Relaxed point defects in AlSiTe3 (P-31m)

Each is one defect in a periodic cell, named by the atoms that it adds and removes. Nearby atoms may have rearranged, and its site needn't be the most stable one. Unless it was free, the lattice is the bulk crystal's, which may come from another functional.

One Te vacancy (Al12Si12Te35), relaxed in r2SCAN:
59
Lattice="-10.3358 -5.9674 0 10.3358 -5.9674 0 -20.6716 0 14.8874" pbc="T T T"
Al -3.299 -9.995 0.062
Al 0.032 -7.992 0.081
Al 0.032 -3.943 0.081
Al -3.299 -1.939 0.062
Si -3.416 -5.967 1.138
Si 3.521 -5.967 1.161
Si -9.937 -5.967 1.673
Te -1.175 -9.846 1.821
Te 2.319 -8.103 1.768
Te -4.7 -8.044 1.755
Te -0.985 -5.967 1.792
Te 5.944 -5.967 1.806
Te -4.7 -3.891 1.755
Te 2.319 -3.832 1.768
Te -1.175 -2.089 1.821
Te -5.64 -9.826 5.699
Te -9.088 -8.08 5.693
Te -2.199 -8.075 5.69
Te -12.74 -5.967 5.693
Te -5.857 -5.967 5.691
Te 1.044 -5.967 5.697
Te -9.088 -3.854 5.693
Te -2.199 -3.86 5.69
Te -5.64 -2.109 5.699
Si -17.193 -5.967 6.329
Si -10.303 -5.967 6.316
Si -3.42 -5.967 6.319
Al -10.306 -9.943 7.461
Al -13.744 -7.959 7.459
Al -6.865 -7.956 7.461
Al -13.744 -3.976 7.459
Al -6.865 -3.979 7.461
Al -10.306 -1.992 7.461
Si -17.193 -5.967 8.614
Si -10.304 -5.967 8.6
Si -3.415 -5.967 8.603
Te -14.969 -9.826 9.228
Te -18.413 -8.078 9.237
Te -11.52 -8.078 9.23
Te -21.65 -5.967 9.228
Te -14.752 -5.967 9.231
Te -7.869 -5.967 9.231
Te -18.413 -3.857 9.237
Te -11.52 -3.857 9.23
Te -14.969 -2.109 9.228
Te -15.84 -7.958 13.031
Te -15.84 -3.976 13.031
Te -22.855 -8.091 13.135
Te -22.855 -3.844 13.135
Te -26.52 -5.967 13.155
Te -19.64 -5.967 13.171
Te -19.378 -9.87 13.275
Te -12.507 -5.967 13.252
Te -19.378 -2.065 13.275
Si -24.054 -5.967 13.74
Si -17.203 -5.967 13.759
Si -10.165 -5.967 14.257
Al -17.002 -9.706 14.686
Al -17.002 -2.228 14.686
